Relaxed crystal structures

Sr2Mg4Si3 (P-62m), relaxed in r2SCAN:
{"group": "P-62m", "cell": {"a": 14.822, "c": 4.485}, "sites": [["Sr", "2c", "1/3", "2/3", 0], ["Sr", "3g", 0.8149, 0, 0.5], ["Sr", "3f", 0.4343, 0, 0], ["Mg", "1a", 0, 0, 0], ["Mg", "3g", 0.2732, 0, 0.5], ["Mg", "6j", 0.1833, 0.3737, 0], ["Mg", "6k", 0.3568, 0.4814, 0.5], ["Si", "6k", 0.1728, 0.4779, 0.5], ["Si", "3f", 0.1755, 0, 0], ["Si", "3f", 0.6401, 0, 0]]}

K2Mg3AgSb3 (P-62m), relaxed in r2SCAN:
{"group": "P-62m", "cell": {"a": 15.684, "c": 4.769}, "sites": [["K", "2c", "1/3", "2/3", 0], ["K", "3g", 0.8313, 0, 0.5], ["K", "3f", 0.4205, 0, 0], ["Ag", "1a", 0, 0, 0], ["Ag", "3g", 0.268, 0, 0.5], ["Mg", "6j", 0.1745, 0.3631, 0], ["Mg", "6k", 0.3668, 0.4935, 0.5], ["Sb", "6k", 0.1785, 0.4749, 0.5], ["Sb", "3f", 0.1751, 0, 0], ["Sb", "3f", 0.6326, 0, 0]]}

K2Mg3AgSb3 (P-6), relaxed in r2SCAN:
{"group": "P-6", "cell": {"a": 15.612, "c": 4.796}, "sites": [["K", "1c", "1/3", "2/3", 0], ["K", "1e", "2/3", "1/3", 0], ["K", "3k", 0.8237, 0.0019, 0.5], ["K", "3j", 0.4293, -0.0099, 0], ["Ag", "1a", 0, 0, 0], ["Mg", "3k", 0.2738, -0.0065, 0.5], ["Mg", "3j", 0.1941, 0.3791, 0], ["Mg", "3j", 0.369, 0.1748, 0], ["Ag", "3k", 0.3648, 0.4876, 0.5], ["Mg", "3k", 0.4801, 0.3642, 0.5], ["Sb", "3k", 0.1777, 0.4757, 0.5], ["Sb", "3k", 0.4751, 0.1733, 0.5], ["Sb", "3j", 0.1759, -0.006, 0], ["Sb", "3j", 0.646, 0.0101, 0]]}

Ca2Mg12Sn7 (P-6), relaxed in r2SCAN:
{"group": "P-6", "cell": {"a": 11.599, "c": 4.483}, "sites": [["Ca", "1c", "1/3", "2/3", 0], ["Ca", "1f", "2/3", "1/3", 0.5], ["Mg", "3j", 0.43, 0.0494, 0], ["Mg", "3j", 0.1634, 0.2798, 0], ["Mg", "3k", 0.3855, 0.4265, 0.5], ["Mg", "3k", 0.2204, 0.0887, 0.5], ["Sn", "1a", 0, 0, 0], ["Sn", "3j", 0.4196, 0.2896, 0], ["Sn", "3k", 0.1297, 0.4221, 0.5]]}

Na2LiMg3Sb3 (P-6), relaxed in PBEsol:
{"group": "P-6", "cell": {"a": 15.254, "c": 4.581}, "sites": [["Na", "1c", "1/3", "2/3", 0], ["Na", "1e", "2/3", "1/3", 0], ["Na", "3k", 0.8207, 0.0006, 0.5], ["Na", "3j", 0.4366, -0.0108, 0], ["Li", "1a", 0, 0, 0], ["Mg", "3k", 0.279, -0.007, 0.5], ["Mg", "3j", 0.1854, 0.3776, 0], ["Mg", "3j", 0.3693, 0.173, 0], ["Li", "3k", 0.36, 0.4832, 0.5], ["Mg", "3k", 0.4794, 0.3589, 0.5], ["Sb", "3k", 0.1778, 0.4856, 0.5], ["Sb", "3k", 0.4831, 0.172, 0.5], ["Sb", "3j", 0.1714, -0.0042, 0], ["Sb", "3j", 0.645, 0.0063, 0]]}

Na5Mg7Ag2Sb7 (Pm), relaxed in r2SCAN:
{"group": "Pm", "cell": {"a": 11.613, "b": 4.616, "c": 11.628, "beta": 119.9}, "sites": [["Na", "1a", 0.3333, 0, 0.6667], ["Na", "1b", 0.682, 0.5, 0.3186], ["Na", "1b", 0.2356, 0.5, 0.1032], ["Na", "1b", 0.9125, 0.5, 0.126], ["Na", "1b", 0.9062, 0.5, 0.7939], ["Ag", "1a", 0.4359, 0, 0.0609], ["Ag", "1a", 0.9488, 0, 0.3653], ["Mg", "1a", 0.6493, 0, 0.5749], ["Mg", "1a", 0.1632, 0, 0.2817], ["Mg", "1a", 0.7391, 0, 0.8887], ["Mg", "1a", 0.1375, 0, 0.8494], ["Mg", "1b", 0.4011, 0.5, 0.4414], ["Mg", "1b", 0.5663, 0.5, 0.9592], ["Mg", "1b", 0.0516, 0.5, 0.6007], ["Sb", "1a", 0.0145, 0, 0.0047], ["Sb", "1a", 0.4326, 0, 0.3117], ["Sb", "1a", 0.7027, 0, 0.1137], ["Sb", "1a", 0.8988, 0, 0.5822], ["Sb", "1b", 0.1425, 0.5, 0.4183], ["Sb", "1b", 0.6029, 0.5, 0.7159], ["Sb", "1b", 0.2921, 0.5, 0.8654]]}
